Relaxed crystal structures

Sc3SbS6 (C2/m), relaxed in r2SCAN:
{"group": "C2/m", "cell": {"a": 6.449, "b": 11.15, "c": 6.701, "beta": 108.88}, "sites": [["Sc", "2a", 0, 0, 0], ["Sc", "4g", 0, 0.3345, 0], ["Sb", "2d", 0, 0.5, 0.5], ["S", "4i", 0.2633, 0, 0.7699], ["S", "8j", 0.2461, 0.1634, 0.2264]]}

RbHf2SbS6 (C2/m), relaxed in r2SCAN:
{"group": "C2/m", "cell": {"a": 6.545, "b": 11.315, "c": 8.447, "beta": 106.45}, "sites": [["Sb", "2b", 0, 0.5, 0], ["Hf", "4g", 0, 0.1665, 0], ["Rb", "2c", 0, 0, 0.5], ["S", "4i", 0.2131, 0, 0.1766], ["S", "8j", 0.2411, 0.3237, 0.1769]]}

KHf5Ta3Sb4S24 (P312), relaxed in r2SCAN:
{"group": "P312", "cell": {"a": 12.883, "c": 7.568}, "sites": [["K", "1b", 0, 0, 0.5], ["Sb", "1a", 0, 0, 0], ["Sb", "3j", 0.5039, 0.4961, 0], ["Hf", "1c", "1/3", "2/3", 0], ["Hf", "1e", "2/3", "1/3", 0], ["Ta", "3j", 0.1703, 0.8297, 0], ["Hf", "3j", 0.8335, 0.1665, 0], ["S", "6l", 0.1733, -0.0062, 0.1873], ["S", "6l", 0.6753, -0.0052, 0.1855], ["S", "6l", 0.1763, 0.4946, 0.1881], ["S", "6l", 0.6754, 0.5009, 0.1915]]}

KHf2SbS6 (P-31m), relaxed in r2SCAN:
{"group": "P-31m", "cell": {"a": 6.526, "c": 7.688}, "sites": [["K", "1b", 0, 0, 0.5], ["Sb", "1a", 0, 0, 0], ["Hf", "2c", "1/3", "2/3", 0], ["S", "6k", 0.3523, 0, 0.1871]]}

KHf4Ta2Sb3S18 (C2/m), relaxed in r2SCAN:
{"group": "C2/m", "cell": {"a": 19.361, "b": 11.145, "c": 7.705, "beta": 90.11}, "sites": [["K", "2c", 0, 0, 0.5], ["Sb", "2a", 0, 0, 0], ["Sb", "4i", 0.3288, 0, -0.0024], ["Ta", "4g", 0, 0.3362, 0], ["Hf", "8j", 0.1669, 0.1679, 0.0059], ["S", "4i", 0.1163, 0, 0.1924], ["S", "4i", 0.4507, 0, 0.177], ["S", "4i", 0.7866, 0, 0.1856], ["S", "8j", 0.9443, 0.1806, 0.1841], ["S", "8j", 0.2756, 0.1746, 0.1865], ["S", "8j", 0.6029, 0.1749, 0.1843]]}

KHf3TaSb2S12 (P2), relaxed in r2SCAN:
{"group": "P2", "cell": {"a": 6.468, "b": 11.196, "c": 7.707, "beta": 89.71}, "sites": [["K", "1b", 0, 0.0049, 0.5], ["Sb", "1a", 0, -0.0013, 0], ["Sb", "1c", 0.5, 0.5036, 0], ["Ta", "1a", 0, 0.337, 0], ["Hf", "1a", 0, 0.6652, 0], ["Hf", "1c", 0.5, 0.8319, 0], ["Hf", "1c", 0.5, 0.1692, 0], ["S", "2e", 0.3532, 0.0013, 0.188], ["S", "2e", 0.8285, 0.181, 0.1844], ["S", "2e", 0.8258, 0.8246, 0.1885], ["S", "2e", 0.8511, 0.494, 0.183], ["S", "2e", 0.3237, 0.6747, 0.1857], ["S", "2e", 0.3095, 0.3252, 0.182]]}

NaHf5Ta3Sb4S24 (P312), relaxed in r2SCAN:
{"group": "P312", "cell": {"a": 12.874, "c": 6.46}, "sites": [["Na", "1b", 0, 0, 0.5], ["Sb", "1a", 0, 0, 0], ["Sb", "3j", 0.504, 0.496, 0], ["Hf", "1c", "1/3", "2/3", 0], ["Hf", "1e", "2/3", "1/3", 0], ["Ta", "3j", 0.1706, 0.8294, 0], ["Hf", "3j", 0.8335, 0.1665, 0], ["S", "6l", 0.1731, -0.0062, 0.2204], ["S", "6l", 0.6753, -0.0053, 0.2172], ["S", "6l", 0.1764, 0.4946, 0.2209], ["S", "6l", 0.6755, 0.501, 0.2247]]}

BaHf6Ta2Sb4S24 (P-31m), relaxed in r2SCAN:
{"group": "P-31m", "cell": {"a": 12.926, "c": 7.463}, "sites": [["Ba", "1b", 0, 0, 0.5], ["Sb", "1a", 0, 0, 0], ["Sb", "3f", 0.5, 0, 0], ["Ta", "2c", "1/3", "2/3", 0], ["Hf", "6i", 0.1693, 0.8307, 0], ["S", "6k", 0.1773, 0, 0.1967], ["S", "6k", 0.6772, 0, 0.1909], ["S", "12l", 0.1798, 0.507, 0.1895]]}

PbHf6Ta2Sb4S24 (P-31m), relaxed in r2SCAN:
{"group": "P-31m", "cell": {"a": 12.922, "c": 6.819}, "sites": [["Pb", "1b", 0, 0, 0.5], ["Sb", "1a", 0, 0, 0], ["Sb", "3f", 0.5, 0, 0], ["Ta", "2c", "1/3", "2/3", 0], ["Hf", "6i", 0.1695, 0.8305, 0], ["S", "6k", 0.1773, 0, 0.2163], ["S", "6k", 0.6774, 0, 0.2081], ["S", "12l", 0.1798, 0.5071, 0.2077]]}

PbScHf3Ta2Sb3S18 (P321), relaxed in r2SCAN:
{"group": "P321", "cell": {"a": 11.172, "c": 7.072}, "sites": [["Pb", "1b", 0, 0, 0.5], ["Sc", "1a", 0, 0, 0], ["Ta", "2d", "1/3", "2/3", 0.0026], ["Sb", "3e", 0.3335, 0, 0], ["Hf", "3e", 0.663, 0, 0], ["S", "6g", 0.123, 0.2201, 0.2087], ["S", "6g", 0.4434, 0.8768, 0.2002], ["S", "6g", 0.7788, 0.5425, 0.1983]]}

BaScHf3Ta2Sb3S18 (P321), relaxed in r2SCAN:
{"group": "P321", "cell": {"a": 11.17, "c": 7.698}, "sites": [["Ba", "1b", 0, 0, 0.5], ["Sc", "1a", 0, 0, 0], ["Ta", "2d", "1/3", "2/3", 0.0046], ["Sb", "3e", 0.3325, 0, 0], ["Hf", "3e", 0.6636, 0, 0], ["S", "6g", 0.1229, 0.2198, 0.1914], ["S", "6g", 0.4433, 0.8768, 0.184], ["S", "6g", 0.7788, 0.5424, 0.1819]]}

BaZr6Ta2Sb4S24 (P-31m), relaxed in r2SCAN:
{"group": "P-31m", "cell": {"a": 12.995, "c": 7.478}, "sites": [["Ba", "1b", 0, 0, 0.5], ["Sb", "1a", 0, 0, 0], ["Sb", "3f", 0.5, 0, 0], ["Ta", "2c", "1/3", "2/3", 0], ["Zr", "6i", 0.1695, 0.8305, 0], ["S", "6k", 0.1756, 0, 0.1973], ["S", "6k", 0.6754, 0, 0.191], ["S", "12l", 0.1795, 0.5087, 0.189]]}

BaZr6Nb2Sb4S24 (P-31m), relaxed in r2SCAN:
{"group": "P-31m", "cell": {"a": 12.987, "c": 7.482}, "sites": [["Ba", "1b", 0, 0, 0.5], ["Sb", "1a", 0, 0, 0], ["Sb", "3f", 0.5, 0, 0], ["Nb", "2c", "1/3", "2/3", 0], ["Zr", "6i", 0.1696, 0.8304, 0], ["S", "6k", 0.1754, 0, 0.197], ["S", "6k", 0.675, 0, 0.1913], ["S", "12l", 0.1778, 0.5078, 0.1889]]}

Tl2Hf5TaSb3S18 (P321), relaxed in r2SCAN:
{"group": "P321", "cell": {"a": 11.232, "c": 7.958}, "sites": [["Tl", "2d", "1/3", "2/3", 0.499], ["Ta", "1a", 0, 0, 0], ["Hf", "2d", "1/3", "2/3", -0.001], ["Sb", "3e", 0.332, 0, 0], ["Hf", "3e", 0.6687, 0, 0], ["S", "6g", 0.1111, 0.209, 0.1765], ["S", "6g", 0.4522, 0.8829, 0.1813], ["S", "6g", 0.7846, 0.55, 0.1822]]}

InHf2SbS6 (P-31m), relaxed in r2SCAN:
{"group": "P-31m", "cell": {"a": 6.524, "c": 7.5}, "sites": [["In", "1b", 0, 0, 0.5], ["Sb", "1a", 0, 0, 0], ["Hf", "2c", "1/3", "2/3", 0], ["S", "6k", 0.353, 0, 0.192]]}

Tl3Hf7TaSb4S24 (P312), relaxed in r2SCAN:
{"group": "P312", "cell": {"a": 13.001, "c": 7.638}, "sites": [["Tl", "3k", 0.4975, 0.5025, 0.5], ["Sb", "1a", 0, 0, 0], ["Sb", "3j", 0.5017, 0.4983, 0], ["Ta", "1c", "1/3", "2/3", 0], ["Hf", "1e", "2/3", "1/3", 0], ["Hf", "3j", 0.1652, 0.8348, 0], ["Hf", "3j", 0.8353, 0.1647, 0], ["S", "6l", 0.177, -0.0009, 0.1879], ["S", "6l", 0.6758, 0.0003, 0.1899], ["S", "6l", 0.182, 0.5064, 0.1841], ["S", "6l", 0.6745, 0.4996, 0.1882]]}

BaHf6Ta2Sb4S24 (C2/m), relaxed in r2SCAN:
{"group": "C2/m", "cell": {"a": 12.944, "b": 22.394, "c": 8.506, "beta": 119.44}, "sites": [["Ba", "2c", 0, 0, 0.5], ["Sb", "2a", 0, 0, 0], ["Sb", "2b", 0, 0.5, 0], ["Sb", "4e", 0.25, 0.25, 0], ["Ta", "4g", 0, 0.3336, 0], ["Hf", "4g", 0, 0.17, 0], ["Hf", "8j", 0.2561, 0.0846, 0.0162], ["S", "4i", 0.2406, 0, 0.2015], ["S", "8j", 0.9717, 0.0891, 0.1927], ["S", "4i", 0.7371, 0, 0.1873], ["S", "8j", 0.7239, 0.3369, 0.1975], ["S", "8j", 0.9878, 0.2537, 0.1907], ["S", "8j", 0.7177, 0.1622, 0.1859], ["S", "8j", 0.4817, 0.0895, 0.1943]]}

BaHf6Ta2Sb4S24 (P1), relaxed in r2SCAN:
{"group": "P1", "cell": {"a": 9.291, "b": 7.337, "c": 13.939, "alpha": 90.37, "beta": 88.6, "gamma": 89.81}, "sites": [["Ba", "1a", 0.5462, 0.8779, 0.167], ["Hf", "1a", 0.1595, 0.114, 0.0513], ["Hf", "1a", 0.1642, 0.6374, 0.0522], ["Hf", "1a", 0.8516, 0.8823, 0.9387], ["Hf", "1a", 0.8358, 0.3631, 0.9393], ["Hf", "1a", 0.3482, 0.8724, 0.5598], ["Ta", "1a", 0.3372, 0.3506, 0.5543], ["Hf", "1a", 0.6614, 0.1307, 0.4508], ["Ta", "1a", 0.6863, 0.6392, 0.4581], ["Sb", "1a", 0.4163, 0.3744, 0.1775], ["Sb", "1a", 0.5911, 0.6343, 0.8097], ["Sb", "1a", 0.0862, 0.6203, 0.6902], ["Sb", "1a", 0.9324, 0.3762, 0.2932], ["S", "1a", -0.0205, 0.38, 0.1061], ["S", "1a", -0.0177, 0.8738, 0.1049], ["S", "1a", 0.3336, 0.3729, 1.0038], ["S", "1a", 0.3252, 0.8756, 0.9914], ["S", "1a", 0.2608, 0.1222, 0.2194], ["S", "1a", 0.2636, 0.6312, 0.2199], ["S", "1a", 1.0274, 0.613, 0.8953], ["S", "1a", 1.0274, 0.1306, 0.8929], ["S", "1a", 0.6751, 0.6287, -0.0068], ["S", "1a", 0.6854, 0.1192, 0.006], ["S", "1a", 0.7624, 0.8742, 0.7741], ["S", "1a", 0.7434, 0.3705, 0.7775], ["S", "1a", 0.5267, 0.6177, 0.6031], ["S", "1a", 0.518, 0.132, 0.6102], ["S", "1a", 0.185, 0.6128, 0.5075], ["S", "1a", 0.1963, 0.1263, 0.4917], ["S", "1a", 0.2427, 0.8753, 0.7214], ["S", "1a", 0.2559, 0.3698, 0.7171], ["S", "1a", 0.4909, 0.3857, 0.4044], ["S", "1a", 0.5005, 0.8652, 0.3981], ["S", "1a", 0.8344, 0.3856, 0.4958], ["S", "1a", 0.8217, 0.8741, 0.5139], ["S", "1a", 0.7687, 0.1208, 0.2847], ["S", "1a", 0.7612, 0.6295, 0.2888]]}

BaHf6Ta2Sb4S24 (P-1), relaxed in r2SCAN:
{"group": "P-1", "cell": {"a": 9.272, "b": 7.341, "c": 27.908, "alpha": 90.49, "beta": 88.73, "gamma": 89.81}, "sites": [["Ba", "2i", 0.5391, 0.8773, 0.3313], ["Hf", "2i", 0.148, 0.1124, 0.2735], ["Hf", "2i", 0.1524, 0.6382, 0.274], ["Hf", "2i", 0.8388, 0.8807, 0.2172], ["Hf", "2i", 0.8226, 0.3639, 0.2174], ["Hf", "2i", 0.3427, 0.8692, 0.0285], ["Ta", "2i", 0.3286, 0.3449, 0.0271], ["Hf", "2i", 0.659, 0.1267, 0.4743], ["Ta", "2i", 0.6771, 0.6343, 0.4788], ["Sb", "2i", 0.4085, 0.3741, 0.334], ["Sb", "2i", 0.5788, 0.6331, 0.1499], ["Sb", "2i", 0.0773, 0.6237, 0.0918], ["Sb", "2i", 0.9267, 0.3775, 0.3938], ["S", "2i", 0.9681, 0.3799, 0.3016], ["S", "2i", 0.9707, 0.874, 0.3007], ["S", "2i", 0.3206, 0.3723, 0.2487], ["S", "2i", 0.3139, 0.875, 0.2437], ["S", "2i", 0.254, 0.1234, 0.3571], ["S", "2i", 0.257, 0.6299, 0.3574], ["S", "2i", 0.0151, 0.6122, 0.1962], ["S", "2i", 0.015, 0.1301, 0.1949], ["S", "2i", 0.6624, 0.6286, 0.2441], ["S", "2i", 0.673, 0.1193, 0.251], ["S", "2i", 0.7517, 0.8738, 0.1347], ["S", "2i", 0.7331, 0.3688, 0.1364], ["S", "2i", 0.5197, 0.6142, 0.0495], ["S", "2i", 0.5108, 0.1333, 0.053], ["S", "2i", 0.1767, 0.6125, 0.0023], ["S", "2i", 0.1867, 0.1238, 0.9952], ["S", "2i", 0.2367, 0.874, 0.1094], ["S", "2i", 0.2428, 0.3695, 0.1073], ["S", "2i", 0.4849, 0.3818, 0.4503], ["S", "2i", 0.4932, 0.8661, 0.4472], ["S", "2i", 0.8264, 0.3849, 0.4979], ["S", "2i", 0.8129, 0.8712, 0.507], ["S", "2i", 0.7642, 0.1188, 0.3917], ["S", "2i", 0.7509, 0.6269, 0.3939]]}
